Relaxed structures from a DFT study of interstitial H in amorphous In-Ga-Zn oxide (In:Ga:Zn = 5:1:6)

They can include metastable forms and reference structures, such as a clean host or a free molecule. Learned potentials proposed many of the starting structures, and made any amorphous part.

A periodic cell (Ga6HIn30O90Zn36, charge +1), relaxed in r2SCAN:
163
Lattice="12.7773 0 0 0 12.7773 0 0 0 12.7773" pbc="T T T"
In 1.866 4.553 0.134
Zn 5.269 8.739 0.093
O 12.495 4.049 0.173
O 7.626 0.185 0.263
Zn 4.268 12.042 0.349
Zn 9.011 11.598 0.609
O 4.278 4.135 0.745
In 8.311 5.148 0.652
O 7.696 7.066 0.74
H 4.083 6.822 0.802
In 0.867 8.702 0.793
O 9.096 9.726 0.839
Zn 5.094 2.405 1.074
O 10.229 1.715 1.348
Zn 11.691 0.06 1.423
O 10.419 5.583 1.373
O 2.601 12.553 1.388
O 12.629 10.723 1.61
O 6.846 2.323 1.725
In 10.909 9.54 1.825
In 1.991 1.843 1.918
In 11.285 3.403 1.861
O 5.554 8.795 1.992
O 5.408 11.956 2.029
Zn 6.866 0.434 2.084
O 2.014 4.175 2.201
O 10.133 11.946 2.244
O 12.733 1.63 2.273
O 4.317 6.472 2.325
In 6.403 6.91 2.418
Ga 3.796 4.731 2.475
O 7.449 5.015 2.595
O 1.926 8.927 2.552
O 12.277 7.663 2.671
O 3.919 1.883 2.766
Zn 3.767 8.437 2.878
Ga 11.158 6.239 2.997
Zn 5.989 10.36 3.088
Zn 1.086 10.771 3.085
Zn 9.762 1.111 3.252
Zn 7.505 3.142 3.273
In 3.708 12.339 3.317
O 11.981 4.624 3.357
O 8.018 0.243 3.7
O 9.423 3.095 3.745
O 10.21 9.502 3.788
Zn 9.061 11.24 3.816
Zn 0.999 4.306 3.917
O 4.138 10.312 3.887
O 1.585 12.451 4.08
Zn 0.075 1.116 4.185
O 4.033 4.284 4.236
Zn 8.371 5.428 4.318
O 9.909 6.606 4.282
O 7.181 7.125 4.342
Zn 8.71 8.377 4.331
O 7.455 10.126 4.287
In 0.961 7.856 4.37
O 1.376 2.521 4.583
Ga 4.514 2.46 4.55
O 3.22 7.678 4.696
O 4.936 0.519 4.78
O 0.607 9.989 4.835
O 11.054 1.039 4.883
O 6.378 2.757 4.912
O 1.38 5.79 5.126
In 7.034 0.757 5.454
In 11.343 9.771 5.561
In 10.106 3.109 5.736
In 3.478 5.787 5.714
In 3.77 9.398 5.757
O 9.565 11.162 5.838
O 12.148 7.874 5.873
Zn 10.78 6.529 6.084
In 1.241 11.65 6.104
O 8.422 4.646 6.155
Ga 1.988 2.311 6.285
O 3.815 2.372 6.334
O 11.315 4.677 6.408
O 5.542 5.614 6.402
In 6.816 7.205 6.444
O 8.577 8.393 6.404
In 7.604 10.327 6.442
Zn 6.629 3.907 6.482
O 3.184 11.205 6.476
Zn 4.366 12.68 6.515
In 10.472 0.029 6.739
O 8.554 1.538 6.658
Zn 0.362 5.229 6.705
O 5.543 8.847 6.825
O 6.421 12.021 6.829
O 12.085 11.283 6.955
O 1.362 0.767 7.107
O 2.637 8.271 7.313
O 1.122 3.511 7.377
O 10.835 2.046 7.523
O 3.279 5.119 7.703
Zn 8.939 5.292 7.965
O 10.271 6.737 8.016
Zn 4.494 2.356 8.289
O 4.339 0.391 8.411
O 6.046 3.527 8.407
Zn 5.076 5.262 8.367
In 12.515 2.483 8.503
O 0.752 6.123 8.482
O 7.517 6.684 8.546
O 8.003 10.085 8.517
Ga 1.358 7.896 8.586
In 8.962 8.231 8.643
In 4.327 8.358 8.601
Zn 12.611 10.46 8.725
Zn 5.72 11.807 8.67
In 8.982 1.815 8.776
O 9.819 12.696 8.843
O 1.638 11.02 8.939
In 2.233 0.259 9.061
O 8.939 3.853 9.235
In 2.071 4.422 9.237
Zn 11.766 6.533 9.232
O 12.493 8.505 9.238
O 4.652 10.262 9.347
O 2.993 2.43 9.58
O 4.903 6.688 9.614
O 0.303 0.951 9.786
O 2.56 8.286 10.01
In 9.016 11.077 10.03
O 0.226 3.763 10.085
O 11.279 10.764 10.079
Zn 7.143 3.724 10.17
Zn 6.659 6.836 10.409
O 6.841 11.874 10.357
O 7.614 1.814 10.603
O 9.407 8.895 10.633
In 2.836 10.393 10.624
In 11.427 12.74 10.614
Zn 10.28 4.101 10.722
O 10.746 2.105 10.847
O 10.919 5.899 10.826
Zn 5.972 10.19 10.799
Zn 11.4 9.052 10.98
O 2.903 5.065 11.129
O 2.687 12.521 11.152
Zn 3.323 1.624 11.354
O 6.624 5.099 11.391
Zn 2.622 7.021 11.39
O 6.646 8.527 11.404
Ga 6.601 0.52 11.514
In 0.068 2.326 11.641
O 9.651 12.328 11.661
Zn 4.787 5.205 11.904
O 1.459 10.068 12.149
O 4.5 10.397 12.145
O 4.998 1.084 12.275
In 9.141 1.667 12.334
O 9.133 3.75 12.29
O 12.538 0.319 12.448
Zn 8.393 8.486 12.35
O 2.005 2.416 12.604
In 11.817 6.166 12.641
O 4.204 7.077 12.609
Zn 1.332 11.927 12.703
O 1.163 6.642 12.757
O 11.67 8.342 12.764

A periodic cell (Ga6HIn30O90Zn36, charge +1), relaxed in HSE06:
163
Lattice="12.7773 0 0 0 12.7773 0 0 0 12.7773" pbc="T T T"
In 1.883 4.547 0.127
Zn 5.264 8.734 0.1
O 12.531 4.05 0.153
O 7.659 0.207 0.271
Zn 4.298 12.034 0.366
Zn 9.066 11.611 0.613
In 8.396 5.152 0.729
O 4.267 4.114 0.753
H 4.094 6.808 0.799
O 7.726 7.046 0.761
In 0.889 8.711 0.762
O 9.16 9.731 0.83
Zn 5.098 2.389 1.077
O 10.241 1.782 1.348
Zn 11.711 0.04 1.424
O 10.468 5.575 1.354
O 2.621 12.557 1.386
O 12.598 10.696 1.626
O 6.822 2.311 1.769
In 11.391 3.381 1.837
In 10.936 9.453 1.837
In 2.011 1.832 1.895
O 5.552 8.774 2.001
O 5.417 11.952 2.048
Zn 6.886 0.424 2.098
O 2.014 4.174 2.188
O 12.766 1.62 2.264
O 4.341 6.449 2.326
O 10.123 12.03 2.261
In 6.413 6.899 2.418
Ga 3.792 4.721 2.477
O 1.909 8.889 2.536
O 7.472 5.015 2.618
O 12.249 7.65 2.679
O 3.902 1.878 2.78
Zn 3.756 8.408 2.877
Ga 11.156 6.211 3.004
Zn 5.975 10.34 3.104
Zn 1.086 10.745 3.077
Zn 9.761 1.138 3.262
Zn 7.49 3.138 3.302
O 11.988 4.604 3.346
In 3.714 12.336 3.321
O 8.013 0.25 3.731
O 9.388 3.078 3.812
O 10.214 9.516 3.783
Zn 9.075 11.256 3.812
Zn 1.012 4.3 3.918
O 4.115 10.303 3.878
O 1.588 12.431 4.069
Zn 0.083 1.117 4.184
O 4.013 4.278 4.237
O 9.906 6.606 4.271
O 7.174 7.135 4.34
Zn 8.705 8.392 4.341
O 7.465 10.141 4.291
Zn 8.364 5.442 4.351
In 0.942 7.847 4.37
O 1.365 2.521 4.6
Ga 4.495 2.45 4.562
O 3.189 7.665 4.698
O 4.921 0.512 4.789
O 0.613 9.974 4.829
O 11.072 1.035 4.902
O 6.35 2.751 4.938
O 1.369 5.788 5.127
In 7.025 0.767 5.463
In 11.357 9.784 5.544
In 3.463 5.775 5.709
In 3.739 9.385 5.738
In 10.091 3.119 5.764
O 9.593 11.167 5.84
O 12.126 7.886 5.851
Zn 10.767 6.538 6.088
In 1.241 11.647 6.082
O 8.405 4.649 6.175
Ga 1.974 2.3 6.294
O 3.793 2.372 6.331
O 11.307 4.687 6.395
O 5.519 5.644 6.391
In 6.777 7.24 6.435
O 8.539 8.406 6.404
In 7.644 10.361 6.432
Zn 6.601 3.93 6.485
O 3.166 11.18 6.461
Zn 4.363 12.64 6.516
In 10.487 0.037 6.738
O 8.546 1.523 6.675
Zn 0.359 5.215 6.713
O 5.492 8.849 6.811
O 6.431 12.021 6.826
O 12.099 11.281 6.938
O 1.377 0.743 7.098
O 2.603 8.289 7.317
O 1.099 3.489 7.387
O 10.829 2.056 7.529
O 3.257 5.1 7.687
Zn 8.9 5.31 7.981
O 10.241 6.754 8.02
Zn 4.484 2.349 8.271
O 4.334 0.382 8.401
O 6.019 3.541 8.399
Zn 5.051 5.282 8.359
In 12.496 2.486 8.517
O 0.744 6.121 8.49
O 7.493 6.716 8.53
O 8.045 10.114 8.496
Ga 1.347 7.89 8.598
In 8.935 8.243 8.637
In 4.29 8.396 8.576
Zn 12.617 10.47 8.725
Zn 5.727 11.815 8.68
In 8.967 1.811 8.762
O 9.839 12.715 8.841
O 1.643 11.029 8.961
In 2.229 0.259 9.051
O 8.938 3.842 9.225
In 2.069 4.406 9.229
Zn 11.746 6.544 9.219
O 12.485 8.51 9.231
O 4.654 10.265 9.359
O 2.992 2.421 9.574
O 4.87 6.737 9.567
O 0.291 0.95 9.776
O 2.541 8.299 10.017
In 9.041 11.09 10.016
O 0.245 3.745 10.08
O 11.292 10.787 10.086
Zn 7.14 3.71 10.166
Zn 6.609 6.849 10.397
O 6.855 11.864 10.368
O 7.63 1.799 10.586
O 9.401 8.911 10.615
In 2.841 10.401 10.624
In 11.427 12.755 10.625
Zn 10.239 4.109 10.736
O 10.947 5.885 10.833
Zn 5.969 10.188 10.809
O 10.768 2.123 10.894
Zn 11.386 9.059 10.97
O 2.896 5.052 11.12
O 2.692 12.527 11.131
Zn 3.343 1.615 11.345
O 6.562 5.104 11.313
Zn 2.651 7.007 11.37
O 6.654 8.53 11.424
Ga 6.637 0.515 11.52
In 0.088 2.324 11.628
O 9.653 12.34 11.649
Zn 4.779 5.175 11.92
O 4.501 10.394 12.149
O 1.491 10.09 12.164
O 5.023 1.071 12.268
In 9.158 1.687 12.345
O 9.032 3.762 12.259
O 12.548 0.325 12.445
Zn 8.397 8.493 12.366
O 2.014 2.412 12.598
In 11.857 6.167 12.623
O 4.21 7.064 12.615
O 11.705 8.329 12.75
Zn 1.365 11.96 12.672
O 1.182 6.64 12.756

A periodic cell (Ga6In30O90Zn36), relaxed in r2SCAN:
162
Lattice="12.7773 0 0 0 12.7773 0 0 0 12.7773" pbc="T T T"
O 12.522 4.015 0.145
In 1.965 4.621 0.077
Zn 5.157 8.641 0.094
O 7.642 0.179 0.277
Zn 4.242 12.03 0.336
In 1.059 8.533 0.61
Zn 9.058 11.596 0.625
In 8.387 5.158 0.678
O 4.323 4.099 0.847
O 7.752 7.07 0.765
O 9.223 9.724 0.814
Zn 5.09 2.339 1.11
O 10.226 1.768 1.349
O 10.457 5.567 1.375
O 2.585 12.571 1.374
Zn 11.709 0.028 1.465
O 12.572 10.898 1.638
O 6.848 2.301 1.74
In 11.372 3.384 1.834
In 11.042 9.449 1.798
In 1.994 1.879 1.881
O 5.546 8.78 1.984
O 5.399 11.964 2.009
Zn 6.886 0.409 2.101
O 2.016 4.189 2.173
O 12.748 1.632 2.273
O 10.06 12.062 2.279
In 6.421 6.908 2.411
O 1.918 8.927 2.441
Ga 3.79 4.737 2.536
O 7.481 5.005 2.59
O 4.416 6.416 2.621
O 12.267 7.647 2.697
O 3.902 1.857 2.781
Zn 3.736 8.32 2.781
Ga 11.171 6.205 3.013
Zn 1.114 10.75 3.026
Zn 5.955 10.346 3.061
Zn 9.737 1.138 3.25
Zn 7.472 3.142 3.287
In 3.698 12.363 3.3
O 11.985 4.59 3.375
O 7.989 0.26 3.737
O 10.225 9.513 3.74
O 9.37 3.092 3.801
O 4.089 10.328 3.817
Zn 9.05 11.241 3.781
Zn 1.024 4.293 3.909
O 1.58 12.443 4.075
Zn 0.071 1.103 4.181
O 3.91 4.216 4.302
Zn 8.386 5.413 4.318
O 9.921 6.596 4.286
O 7.221 7.128 4.331
Zn 8.732 8.385 4.305
O 7.446 10.129 4.256
In 0.926 7.852 4.369
Ga 4.484 2.433 4.582
O 1.37 2.507 4.585
O 3.123 7.696 4.658
O 4.931 0.509 4.789
O 0.611 9.982 4.79
O 11.053 1.046 4.89
O 6.338 2.779 4.935
O 1.34 5.784 5.125
In 7.023 0.785 5.478
In 11.337 9.787 5.527
In 3.442 5.811 5.698
In 3.722 9.419 5.654
In 10.075 3.108 5.765
O 9.56 11.163 5.813
O 12.124 7.894 5.884
Zn 10.761 6.545 6.101
In 1.234 11.65 6.081
O 8.379 4.672 6.17
Ga 1.977 2.299 6.284
O 3.8 2.313 6.371
O 11.275 4.685 6.425
O 5.502 5.657 6.392
In 6.809 7.221 6.412
O 8.574 8.408 6.392
In 7.599 10.339 6.412
Zn 6.586 3.942 6.495
O 3.179 11.201 6.472
Zn 4.368 12.674 6.534
In 10.457 0.028 6.73
O 8.539 1.556 6.691
Zn 0.328 5.219 6.699
O 5.521 8.887 6.724
O 6.427 12.03 6.836
O 12.082 11.278 6.934
O 1.331 0.762 7.112
O 2.584 8.291 7.243
O 1.104 3.507 7.359
O 10.829 2.035 7.528
O 3.246 5.136 7.693
Zn 8.904 5.307 7.975
O 10.242 6.746 8.027
Zn 4.488 2.358 8.312
O 4.365 0.389 8.429
O 6.001 3.577 8.426
Zn 5.031 5.307 8.366
In 12.529 2.433 8.48
O 0.725 6.127 8.462
O 7.475 6.711 8.528
In 4.293 8.502 8.473
O 7.988 10.103 8.501
Ga 1.34 7.897 8.559
In 8.938 8.246 8.639
Zn 12.606 10.464 8.713
Zn 5.771 11.83 8.692
In 9.008 1.813 8.818
O 9.811 12.677 8.832
O 1.637 11.022 8.925
In 2.243 0.251 9.06
O 8.913 3.86 9.23
In 2.036 4.405 9.222
Zn 11.75 6.546 9.234
O 12.479 8.512 9.221
O 4.666 10.314 9.36
O 4.862 6.826 9.528
O 2.945 2.385 9.551
O 0.305 0.933 9.793
O 2.558 8.33 9.939
O 0.18 3.749 10.048
In 9.014 11.07 10.034
O 11.289 10.77 10.081
Zn 7.128 3.735 10.189
Zn 6.615 6.874 10.398
O 6.85 11.857 10.395
O 7.594 1.817 10.608
O 9.413 8.908 10.624
In 2.818 10.397 10.628
In 11.428 12.741 10.632
Zn 10.277 4.098 10.699
O 10.709 2.095 10.802
O 10.895 5.902 10.82
Zn 3.276 6.895 10.938
Zn 5.944 10.185 10.851
O 2.97 4.977 11.039
Zn 11.412 9.064 10.991
O 2.683 12.519 11.16
Zn 3.328 1.625 11.341
O 6.652 5.154 11.37
O 6.659 8.536 11.427
Ga 6.611 0.515 11.538
In 0.091 2.336 11.623
O 9.648 12.331 11.66
O 1.396 10.095 12.114
O 4.453 10.364 12.161
O 4.996 1.074 12.277
In 9.146 1.674 12.344
O 9.101 3.756 12.25
Zn 5.006 5.325 12.308
Zn 8.392 8.513 12.371
O 12.526 0.361 12.453
O 2.039 2.455 12.582
In 11.836 6.125 12.62
O 4.195 7.037 12.586
Zn 1.286 11.924 12.738
O 1.109 6.54 12.761
O 11.757 8.335 12.755

A periodic cell (Ga6In30O90Zn36), relaxed in HSE06:
162
Lattice="12.7773 0 0 0 12.7773 0 0 0 12.7773" pbc="T T T"
O 1.111 6.537 0.025
O 12.546 4.017 0.13
In 1.966 4.621 0.07
Zn 5.164 8.64 0.095
O 7.669 0.207 0.277
Zn 4.278 12.021 0.355
In 1.077 8.539 0.589
Zn 9.091 11.602 0.617
O 4.324 4.091 0.845
In 8.453 5.151 0.756
O 7.753 7.036 0.767
O 9.257 9.723 0.808
Zn 5.097 2.334 1.104
O 10.217 1.843 1.366
O 10.494 5.574 1.366
O 2.609 12.574 1.37
Zn 11.74 12.77 1.471
O 12.552 10.871 1.664
O 6.828 2.295 1.781
In 11.461 3.367 1.818
In 11.055 9.413 1.804
In 2.014 1.868 1.857
O 5.548 8.761 1.991
O 5.414 11.963 2.029
Zn 6.906 0.406 2.111
O 2.022 4.179 2.159
O 0.001 1.616 2.262
O 10.055 12.115 2.271
In 6.432 6.9 2.418
O 1.919 8.903 2.42
Ga 3.791 4.725 2.53
O 7.5 5.005 2.619
O 4.438 6.394 2.606
O 12.26 7.637 2.721
O 3.889 1.851 2.791
Zn 3.73 8.283 2.771
Ga 11.178 6.188 3.023
Zn 1.129 10.72 3.018
Zn 5.947 10.327 3.076
Zn 9.74 1.169 3.264
Zn 7.457 3.14 3.317
In 3.708 12.361 3.302
O 11.995 4.576 3.362
O 10.235 9.526 3.737
O 7.993 0.265 3.761
O 4.079 10.328 3.817
Zn 9.07 11.259 3.779
O 9.337 3.084 3.869
Zn 1.038 4.286 3.906
O 1.59 12.424 4.067
Zn 0.083 1.1 4.178
O 3.901 4.215 4.295
O 9.924 6.597 4.281
O 7.219 7.138 4.333
Zn 8.733 8.399 4.318
O 7.46 10.144 4.26
Zn 8.387 5.428 4.352
In 0.914 7.838 4.379
Ga 4.465 2.428 4.59
O 1.358 2.507 4.603
O 3.102 7.675 4.655
O 4.915 0.505 4.8
O 0.625 9.964 4.786
O 11.071 1.033 4.902
O 6.313 2.77 4.956
O 1.334 5.776 5.129
In 7.013 0.791 5.482
In 11.357 9.797 5.508
In 3.7 9.397 5.632
In 3.429 5.793 5.697
In 10.055 3.123 5.798
O 9.592 11.169 5.816
O 12.108 7.905 5.873
Zn 10.752 6.554 6.11
In 1.243 11.64 6.062
O 8.366 4.676 6.193
Ga 1.96 2.286 6.296
O 3.777 2.325 6.363
O 11.268 4.694 6.419
O 5.483 5.68 6.384
In 6.774 7.252 6.404
O 8.539 8.42 6.394
In 7.642 10.37 6.402
Zn 6.564 3.959 6.495
O 3.166 11.163 6.464
Zn 4.365 12.625 6.53
In 10.479 0.033 6.729
O 8.523 1.547 6.702
Zn 0.328 5.202 6.709
O 5.472 8.879 6.714
O 6.438 12.027 6.829
O 12.101 11.273 6.918
O 1.352 0.731 7.099
O 2.553 8.297 7.244
O 1.079 3.48 7.374
O 10.817 2.043 7.53
O 3.224 5.115 7.682
Zn 8.87 5.324 7.995
O 10.216 6.76 8.035
Zn 4.474 2.349 8.289
O 4.356 0.378 8.412
O 5.979 3.58 8.412
Zn 5.009 5.313 8.357
In 12.495 2.448 8.502
O 0.714 6.123 8.469
O 7.458 6.744 8.513
In 4.254 8.527 8.453
O 8.031 10.13 8.48
Ga 1.328 7.888 8.569
In 8.917 8.259 8.632
Zn 12.615 10.473 8.716
Zn 5.77 11.833 8.695
In 8.976 1.806 8.795
O 9.828 12.7 8.829
O 1.645 11.031 8.946
In 2.232 0.255 9.052
O 8.914 3.846 9.222
In 2.03 4.389 9.217
Zn 11.732 6.553 9.229
O 12.474 8.516 9.221
O 4.669 10.307 9.363
O 2.946 2.375 9.546
O 4.837 6.858 9.484
O 0.287 0.936 9.779
O 2.544 8.339 9.939
O 0.192 3.737 10.049
In 9.039 11.083 10.018
O 11.302 10.795 10.087
Zn 7.122 3.723 10.185
Zn 6.578 6.888 10.38
O 6.861 11.852 10.395
O 7.607 1.805 10.585
O 9.41 8.925 10.605
In 2.827 10.402 10.626
In 11.425 12.757 10.644
Zn 10.231 4.106 10.723
O 10.917 5.889 10.835
Zn 5.946 10.184 10.85
O 10.734 2.114 10.868
Zn 3.293 6.893 10.912
O 2.925 4.987 11.028
Zn 11.399 9.074 10.985
O 2.682 12.525 11.139
Zn 3.343 1.617 11.335
O 6.572 5.157 11.286
O 6.669 8.539 11.432
Ga 6.641 0.513 11.534
In 0.103 2.335 11.617
O 9.646 12.34 11.646
O 1.432 10.106 12.129
O 8.999 3.768 12.233
O 4.462 10.368 12.158
O 5.019 1.064 12.267
Zn 5.005 5.328 12.318
In 9.162 1.694 12.362
Zn 8.393 8.508 12.384
O 12.537 0.361 12.452
O 2.044 2.453 12.575
In 11.859 6.135 12.615
O 4.195 7.044 12.567
Zn 1.329 11.955 12.698
O 11.78 8.336 12.751

A periodic cell (Ga6HIn30O90Zn36, charge +1), relaxed in r2SCAN:
163
Lattice="12.7773 0 0 0 12.7773 0 0 0 12.7773" pbc="T T T"
In 2.004 4.611 0.039
O 12.562 3.999 0.138
O 11.855 8.298 0.071
Zn 5.055 8.671 0.061
O 7.663 0.13 0.282
In 1.221 8.495 0.391
Zn 4.269 12.029 0.358
O 9.607 9.773 0.461
Zn 9.143 11.621 0.576
In 8.387 5.152 0.701
O 4.282 4.108 0.824
O 7.939 7.131 0.897
Zn 5.121 2.373 1.116
O 10.241 1.762 1.334
O 2.601 12.586 1.34
Zn 11.699 0.019 1.438
O 10.537 5.437 1.456
O 12.54 10.959 1.627
O 6.905 2.318 1.686
In 2.043 1.891 1.8
In 11.454 3.341 1.789
O 5.543 8.794 1.929
In 11.183 9.36 1.861
O 5.415 12.019 2.028
Zn 6.931 0.429 2.094
O 0.027 1.601 2.215
O 1.975 4.204 2.157
O 1.914 8.97 2.262
O 9.988 12.105 2.29
In 6.442 6.935 2.403
Ga 3.764 4.757 2.522
O 4.435 6.424 2.528
O 7.444 4.987 2.577
Zn 3.701 8.315 2.626
O 12.29 7.463 2.749
O 3.909 1.915 2.794
Zn 1.166 10.726 2.934
Zn 5.969 10.361 3.011
Ga 11.179 6.056 3.12
Zn 9.652 1.164 3.215
Zn 7.353 3.139 3.317
In 3.715 12.423 3.304
O 11.899 4.345 3.597
O 10.225 9.462 3.7
O 7.929 0.301 3.812
O 4.128 10.378 3.776
Zn 9.046 11.252 3.776
O 9.263 3.082 3.919
Zn 1.099 4.264 3.937
Zn 0.212 0.956 4.082
O 1.64 12.343 4.065
O 7.479 10.11 4.178
O 3.791 4.301 4.302
Zn 8.35 5.33 4.33
O 7.24 7.135 4.294
Zn 8.76 8.325 4.269
O 9.927 6.463 4.365
In 0.879 7.836 4.35
O 3.039 7.755 4.466
O 1.323 2.474 4.64
Ga 4.393 2.546 4.669
O 0.531 9.949 4.687
O 11.169 1.063 4.806
O 4.705 0.599 4.944
O 6.252 2.819 4.928
O 1.323 5.771 5.163
In 10.746 3.159 5.348
In 6.856 0.776 5.511
In 3.938 9.302 5.524
In 11.296 9.742 5.54
In 3.406 6.007 5.661
O 9.588 11.205 5.769
O 12.107 7.862 5.852
In 1.291 11.447 6.067
Zn 10.733 6.566 6.19
Ga 1.899 2.218 6.341
O 8.076 5.074 6.282
In 7.579 10.252 6.339
In 6.955 7.033 6.404
O 8.679 8.382 6.362
O 3.708 2.601 6.482
O 5.295 5.863 6.464
O 3.189 10.874 6.547
O 11.314 4.687 6.578
O 5.692 8.847 6.648
Zn 4.261 12.433 6.568
Zn 6.883 3.594 6.719
O 6.337 11.896 6.728
In 10.635 12.747 6.708
Zn 0.398 5.197 6.776
O 12.116 11.213 6.938
O 1.562 0.552 6.977
O 7.699 1.82 7.098
O 2.851 7.874 7.11
H 3.424 3.976 7.16
O 10.613 2.039 7.31
O 0.946 3.353 7.443
O 3.205 4.842 7.626
Zn 8.932 5.328 8.047
O 10.278 6.75 8.103
Zn 5.044 5.306 8.327
O 4.355 0.324 8.396
Zn 4.587 2.237 8.375
Ga 1.49 7.802 8.395
In 4.462 8.46 8.393
O 8.006 10.14 8.423
O 0.841 6.034 8.523
In 12.106 2.65 8.566
O 5.941 3.611 8.579
O 7.505 6.771 8.618
In 8.968 8.287 8.622
Zn 5.825 11.808 8.635
In 8.871 1.811 8.801
O 12.629 8.464 8.818
Zn 12.62 10.368 8.812
O 9.829 12.709 8.758
O 1.617 11.055 8.882
In 2.15 0.303 9.027
O 8.889 3.877 9.272
In 1.973 4.266 9.294
Zn 11.84 6.704 9.297
O 4.746 10.272 9.311
O 4.869 6.777 9.529
O 0.191 1.026 9.608
O 2.959 2.34 9.55
O 2.639 8.362 9.787
In 8.972 11.13 9.968
O 0.083 3.809 10.11
O 11.267 10.712 10.155
Zn 7.107 3.782 10.277
Zn 6.633 6.871 10.415
O 6.857 11.873 10.372
In 2.86 10.429 10.509
In 11.428 12.743 10.536
O 9.257 8.984 10.617
O 7.58 1.846 10.676
O 10.698 2.147 10.68
Zn 10.263 4.19 10.699
O 10.929 5.981 10.841
Zn 3.253 6.889 10.825
Zn 5.973 10.182 10.843
O 3 4.964 10.992
O 2.628 12.543 11.096
Zn 3.363 1.588 11.33
O 6.687 5.203 11.521
O 6.596 8.515 11.5
Zn 10.975 9.371 11.523
Ga 6.619 0.503 11.563
In 0.079 2.318 11.599
O 9.646 12.414 11.585
O 1.427 10.128 11.999
O 4.452 10.416 12.11
O 5.004 1.063 12.296
In 9.155 1.702 12.312
O 9.168 3.786 12.271
Zn 4.963 5.41 12.333
O 12.511 0.357 12.377
Zn 8.333 8.529 12.406
O 2.045 2.457 12.517
O 4.042 7.093 12.549
In 11.85 6.11 12.659
O 1.127 6.496 12.661
Zn 1.313 11.944 12.664

A periodic cell (Ga6HIn30O90Zn36, charge +1), relaxed in HSE06:
163
Lattice="12.7773 0 0 0 12.7773 0 0 0 12.7773" pbc="T T T"
In 1.997 4.611 0.04
O 12.574 4.001 0.125
O 11.852 8.302 0.072
Zn 5.073 8.662 0.062
O 7.684 0.164 0.279
In 1.206 8.507 0.395
Zn 4.288 12.02 0.36
O 9.601 9.769 0.473
Zn 9.154 11.629 0.574
O 4.272 4.096 0.826
In 8.453 5.152 0.761
O 7.921 7.103 0.886
Zn 5.115 2.362 1.106
O 2.615 12.586 1.337
O 10.223 1.837 1.357
O 10.568 5.451 1.442
Zn 11.723 12.771 1.451
O 6.871 2.309 1.728
O 12.529 10.929 1.653
In 2.05 1.876 1.781
In 11.514 3.34 1.784
O 5.539 8.769 1.94
In 11.178 9.348 1.863
O 5.42 12.013 2.032
Zn 6.935 0.424 2.099
O 1.974 4.193 2.148
O 0.044 1.593 2.208
O 1.938 8.971 2.237
O 9.99 12.144 2.279
In 6.449 6.92 2.411
Ga 3.759 4.738 2.522
O 4.453 6.394 2.537
O 7.469 4.989 2.592
Zn 3.694 8.266 2.62
O 3.885 1.908 2.802
O 12.294 7.474 2.771
Zn 1.181 10.706 2.933
Zn 5.958 10.341 3.019
Ga 11.192 6.058 3.118
Zn 9.646 1.203 3.218
Zn 7.343 3.144 3.336
In 3.723 12.423 3.301
O 11.906 4.35 3.573
O 10.231 9.479 3.696
O 7.937 0.316 3.823
O 4.133 10.395 3.795
Zn 9.061 11.274 3.78
Zn 1.107 4.265 3.937
O 9.239 3.113 3.989
Zn 0.216 0.968 4.082
O 1.642 12.344 4.059
O 7.489 10.13 4.181
O 3.775 4.295 4.303
O 9.934 6.479 4.346
O 7.244 7.139 4.288
Zn 8.759 8.342 4.279
Zn 8.373 5.333 4.353
In 0.865 7.836 4.377
O 3.02 7.758 4.472
O 1.296 2.485 4.663
Ga 4.381 2.539 4.671
O 0.546 9.946 4.691
O 11.171 1.078 4.817
O 4.708 0.594 4.937
O 6.233 2.81 4.94
O 1.319 5.776 5.167
In 10.751 3.151 5.365
In 6.85 0.776 5.504
In 3.919 9.305 5.518
In 11.312 9.768 5.517
In 3.388 6.009 5.656
O 12.087 7.891 5.849
O 9.61 11.213 5.771
In 1.292 11.461 6.047
Zn 10.723 6.584 6.185
Ga 1.886 2.211 6.349
O 8.043 5.096 6.298
In 7.582 10.264 6.331
In 6.933 7.049 6.389
O 8.642 8.389 6.361
O 3.689 2.587 6.472
O 11.312 4.706 6.532
O 5.257 5.922 6.463
O 3.172 10.876 6.53
O 5.667 8.862 6.638
Zn 4.268 12.419 6.56
Zn 6.896 3.577 6.715
O 6.347 11.902 6.726
In 10.644 12.747 6.715
Zn 0.394 5.184 6.783
O 12.128 11.226 6.918
O 1.542 0.55 6.988
O 7.723 1.806 7.074
O 2.829 7.886 7.112
H 3.405 3.965 7.151
O 10.641 2.033 7.323
O 0.935 3.343 7.449
O 3.195 4.823 7.62
Zn 8.902 5.347 8.061
O 10.256 6.767 8.102
Zn 5.039 5.299 8.306
O 4.349 0.318 8.386
Zn 4.566 2.237 8.362
Ga 1.488 7.794 8.411
In 4.443 8.459 8.373
O 8.048 10.163 8.4
O 0.839 6.029 8.524
In 12.137 2.597 8.574
O 5.937 3.602 8.555
O 7.492 6.796 8.61
In 8.947 8.296 8.616
Zn 5.814 11.804 8.638
In 8.864 1.809 8.779
O 12.634 8.462 8.825
Zn 12.629 10.366 8.812
O 9.837 12.73 8.761
O 1.626 11.05 8.903
In 2.153 0.286 9.027
O 8.91 3.861 9.258
In 1.963 4.257 9.291
Zn 11.826 6.706 9.281
O 4.744 10.254 9.306
O 2.949 2.33 9.544
O 4.854 6.782 9.495
O 0.189 0.993 9.627
O 2.639 8.356 9.792
In 8.986 11.141 9.954
O 0.088 3.768 10.097
O 11.276 10.73 10.156
Zn 7.119 3.768 10.273
Zn 6.604 6.873 10.405
O 6.864 11.867 10.371
In 2.864 10.414 10.511
O 9.255 9.001 10.602
In 11.426 12.743 10.569
O 7.605 1.833 10.655
Zn 10.249 4.183 10.717
O 10.728 2.143 10.766
O 10.957 5.962 10.846
Zn 3.278 6.882 10.822
Zn 5.965 10.182 10.838
O 2.948 4.967 10.989
O 2.643 12.534 11.084
Zn 3.363 1.579 11.326
O 6.637 5.198 11.456
O 6.605 8.52 11.494
Zn 10.962 9.383 11.524
Ga 6.645 0.505 11.554
In 0.081 2.312 11.605
O 9.64 12.407 11.58
O 1.442 10.123 12.003
O 4.453 10.407 12.107
O 5.022 1.058 12.278
In 9.171 1.717 12.324
O 9.088 3.797 12.251
Zn 4.971 5.392 12.345
O 12.522 0.352 12.391
Zn 8.331 8.523 12.409
O 2.042 2.454 12.517
O 4.066 7.08 12.543
In 11.869 6.12 12.649
Zn 1.342 11.952 12.636
O 1.128 6.502 12.717
